Relaxed structures: Fm-3m LaP(100) on P42/mnm SnO2(100)

5 cells of LaP(100) on 6 of SnO2(100), with [031] along [010]; the film is strained by +0.5% and −0.6% in the plane and +0.4% along its normal. The learned potential PET-MAD placed the film on the substrate, for up to three pairs of terminations. DFT then relaxed up to 6 Å on each side of the interface, with the rest of the substrate held and the rest of the film rigid, and the same atoms of each slab alone.

The interface (40 La, 96 O, 40 P and 48 Sn atoms), relaxed in r2SCAN+rVV10:
224
Lattice="0 9.5039 0 -9.6145 0 0 0 0 56" pbc="T T F"
O -6.41 1.725 6.994
O -3.206 1.725 6.994
O -0.001 1.725 6.994
O -6.41 6.477 6.994
O -3.206 6.477 6.994
O -0.001 6.477 6.994
Sn -8.013 2.321 8.028
Sn -4.808 2.321 8.028
Sn -1.603 2.321 8.028
Sn -8.013 7.073 8.028
Sn -4.808 7.073 8.028
Sn -1.603 7.073 8.028
O -6.41 3.425 8.888
O -3.205 3.425 8.888
O 0 3.425 8.888
O -6.41 8.177 8.888
O -3.205 8.177 8.888
O 0 8.177 8.888
O -8.013 0.973 9.546
O -4.809 0.973 9.546
O -1.604 0.973 9.546
O -8.013 5.725 9.546
O -4.809 5.725 9.546
O -1.604 5.725 9.546
Sn -6.411 0.005 10.43
Sn -3.206 0.005 10.43
Sn -0.001 0.005 10.43
Sn -6.411 4.757 10.43
Sn -3.206 4.757 10.43
Sn -0.001 4.757 10.43
O -8.013 3.822 11.338
O -4.809 3.822 11.338
O -1.604 3.822 11.338
O -8.013 8.574 11.338
O -4.809 8.574 11.338
O -1.604 8.574 11.338
O -6.41 1.451 11.889
O -3.205 1.451 11.889
O 0 1.451 11.889
O -6.41 6.203 11.889
O -3.205 6.203 11.889
O 0 6.203 11.889
Sn -8.012 2.376 12.802
Sn -4.807 2.376 12.802
Sn -1.602 2.376 12.802
Sn -8.012 7.128 12.802
Sn -4.807 7.128 12.802
Sn -1.602 7.128 12.802
O -6.41 3.3 13.726
O -3.205 3.3 13.726
O 0 3.3 13.726
O -6.41 8.052 13.726
O -3.205 8.052 13.726
O 0 8.052 13.726
O -8.012 0.923 14.255
O -4.807 0.923 14.255
O -1.602 0.923 14.255
O -8.012 5.676 14.255
O -4.807 5.676 14.255
O -1.602 5.676 14.255
Sn -6.41 0 15.178
Sn -3.205 0 15.178
Sn 0 0 15.178
Sn -6.41 4.752 15.178
Sn -3.205 4.752 15.178
Sn 0 4.752 15.178
O -8.012 3.828 16.102
O -4.807 3.828 16.102
O -1.602 3.828 16.102
O -8.012 8.58 16.102
O -4.807 8.58 16.102
O -1.602 8.58 16.102
O -6.41 1.452 16.631
O -3.205 1.452 16.631
O 0 1.452 16.631
O -6.41 6.204 16.631
O -3.205 6.204 16.631
O 0 6.204 16.631
Sn -8.012 2.376 17.554
Sn -4.807 2.376 17.554
Sn -1.602 2.376 17.554
Sn -8.012 7.128 17.554
Sn -4.807 7.128 17.554
Sn -1.602 7.128 17.554
O -6.41 3.3 18.478
O -3.205 3.3 18.478
O 0 3.3 18.478
O -6.41 8.052 18.478
O -3.205 8.052 18.478
O 0 8.052 18.478
O -8.012 0.923 19.007
O -4.807 0.923 19.007
O -1.602 0.923 19.007
O -8.012 5.676 19.007
O -4.807 5.676 19.007
O -1.602 5.676 19.007
Sn -6.41 0 19.93
Sn -3.205 0 19.93
Sn 0 0 19.93
Sn -6.41 4.752 19.93
Sn -3.205 4.752 19.93
Sn 0 4.752 19.93
O -8.008 3.805 20.816
O -4.801 3.853 20.848
O -4.812 8.556 20.834
O -1.609 3.833 20.869
O -8.015 8.607 20.862
O -1.598 8.563 20.866
O -6.411 1.449 21.354
O -0.041 1.419 21.413
O -3.155 1.479 21.383
O -9.608 6.196 21.448
O -6.441 6.188 21.414
O -3.185 6.165 21.414
Sn -8.03 2.325 22.25
Sn -4.772 2.402 22.237
Sn -4.816 7.066 22.288
Sn -8.026 7.221 22.329
Sn -1.599 2.409 22.373
Sn -1.595 7.122 22.367
O -6.41 3.283 23.119
O -9.565 3.394 23.093
O -3.256 8.077 23.119
O -6.371 8.099 23.226
O -0.007 8.108 23.323
O -3.219 3.302 23.355
O -4.805 0.918 23.566
O -7.954 5.819 23.786
O -1.601 1.021 23.941
O -8.075 1.081 23.891
O -4.774 5.766 23.909
O -1.631 5.755 23.944
Sn -6.399 4.676 24.513
Sn -9.544 4.789 24.549
Sn -3.221 9.45 24.541
Sn -6.417 0.12 24.569
Sn -3.136 4.562 25.044
Sn -0.095 9.418 25.009
O -1.855 8.303 25.483
O -1.253 3.712 25.57
O -7.847 8.699 25.639
O -7.978 4.072 25.662
O -5.026 3.941 25.762
O -4.768 0.022 25.858
P -0.845 0.573 27.623
La -9.566 3.368 27.63
La -1.964 7.211 27.712
La -4.06 1.419 27.825
P -2.945 4.378 27.849
La -5.89 5.109 27.908
P -8.806 6.209 27.948
La -7.641 8.922 28.001
P -6.776 2.223 28.06
P -4.849 7.857 28.096
La -0.986 0.493 30.847
P -3.852 1.44 30.823
P -0.076 3.317 30.85
La -2.917 4.297 30.848
La -6.794 2.365 30.923
P -5.812 5.194 30.898
La -8.728 6.162 30.879
P -1.957 7.165 30.857
La -4.824 8.068 30.926
P -7.76 9.009 30.977
P -1.004 0.473 33.901
La -3.888 1.423 33.901
P -6.773 2.374 33.901
La -0.042 3.324 33.901
P -2.927 4.275 33.901
La -5.811 5.225 33.901
P -8.696 6.175 33.901
La -1.965 7.126 33.901
P -4.85 8.076 33.901
La -7.734 9.027 33.901
La -1.004 0.473 36.936
P -3.888 1.423 36.936
La -6.773 2.374 36.936
P -0.042 3.324 36.936
La -2.927 4.275 36.936
P -5.811 5.225 36.936
La -8.696 6.175 36.936
P -1.965 7.126 36.936
La -4.85 8.076 36.936
P -7.734 9.027 36.936
P -1.004 0.473 39.972
La -3.888 1.423 39.972
P -6.773 2.374 39.972
La -0.042 3.324 39.972
P -2.927 4.275 39.972
La -5.811 5.225 39.972
P -8.696 6.175 39.972
La -1.965 7.126 39.972
P -4.85 8.076 39.972
La -7.734 9.027 39.972
La -1.004 0.473 43.007
P -3.888 1.423 43.007
La -6.773 2.374 43.007
P -0.042 3.324 43.007
La -2.927 4.275 43.007
P -5.811 5.225 43.007
La -8.696 6.175 43.007
P -1.965 7.126 43.007
La -4.85 8.076 43.007
P -7.734 9.027 43.007
P -1.007 0.476 46.019
La -3.885 1.428 45.986
P -6.776 2.377 46.019
La -0.039 3.329 45.986
P -2.93 4.277 46.019
La -5.808 5.23 45.986
P -8.699 6.178 46.019
La -1.962 7.13 45.986
P -4.853 8.079 46.019
La -7.731 9.031 45.986
La -1.001 0.48 48.93
La -6.769 2.381 48.93
La -2.924 4.282 48.93
La -8.692 6.182 48.93
La -4.847 8.083 48.93
P -3.884 1.429 48.982
P -0.038 3.33 48.982
P -5.807 5.231 48.982
P -1.961 7.132 48.982
P -7.73 9.033 48.982

The strained slab of Fm-3m LaP(100) alone (40 La and 40 P atoms), relaxed in r2SCAN+rVV10:
80
Lattice="0 9.5039 0 -9.6145 0 0 0 0 34.56" pbc="T T F"
P -0.997 0.478 6.736
P -6.766 2.378 6.736
P -2.92 4.279 6.736
P -8.689 6.18 6.736
P -4.843 8.081 6.736
La -3.882 1.428 6.761
La -0.036 3.328 6.761
La -5.805 5.229 6.761
La -1.959 7.13 6.761
La -7.728 9.031 6.761
La -0.998 0.476 9.704
P -3.882 1.427 9.704
La -6.767 2.377 9.704
P -0.036 3.328 9.704
La -2.921 4.278 9.704
P -5.805 5.228 9.704
La -8.69 6.179 9.704
P -1.959 7.129 9.704
La -4.844 8.079 9.704
P -7.728 9.03 9.704
P -0.999 0.474 12.731
La -3.883 1.425 12.731
P -6.768 2.375 12.731
La -0.037 3.325 12.731
P -2.922 4.276 12.731
La -5.806 5.226 12.731
P -8.69 6.177 12.731
La -1.96 7.127 12.731
P -4.845 8.077 12.731
La -7.729 9.028 12.731
La -0.999 0.474 15.766
P -3.883 1.425 15.766
La -6.768 2.375 15.766
P -0.037 3.325 15.766
La -2.922 4.276 15.766
P -5.806 5.226 15.766
La -8.69 6.177 15.766
P -1.96 7.127 15.766
La -4.845 8.077 15.766
P -7.729 9.028 15.766
P -0.999 0.474 18.802
La -3.883 1.425 18.802
P -6.768 2.375 18.802
La -0.037 3.325 18.802
P -2.922 4.276 18.802
La -5.806 5.226 18.802
P -8.69 6.177 18.802
La -1.96 7.127 18.802
P -4.845 8.077 18.802
La -7.729 9.028 18.802
La -0.999 0.474 21.837
P -3.883 1.425 21.837
La -6.768 2.375 21.837
P -0.037 3.325 21.837
La -2.922 4.276 21.837
P -5.806 5.226 21.837
La -8.69 6.177 21.837
P -1.96 7.127 21.837
La -4.845 8.077 21.837
P -7.729 9.028 21.837
P -1.002 0.477 24.849
La -3.88 1.429 24.816
P -6.771 2.378 24.849
La -0.034 3.33 24.816
P -2.925 4.279 24.849
La -5.803 5.231 24.816
P -8.694 6.179 24.849
La -1.957 7.132 24.816
P -4.848 8.08 24.849
La -7.725 9.032 24.816
La -0.996 0.481 27.76
P -3.879 1.431 27.812
La -6.764 2.382 27.76
P -0.033 3.331 27.812
La -2.918 4.283 27.76
P -5.802 5.232 27.812
La -8.687 6.183 27.76
P -1.956 7.133 27.812
La -4.841 8.084 27.76
P -7.724 9.034 27.812
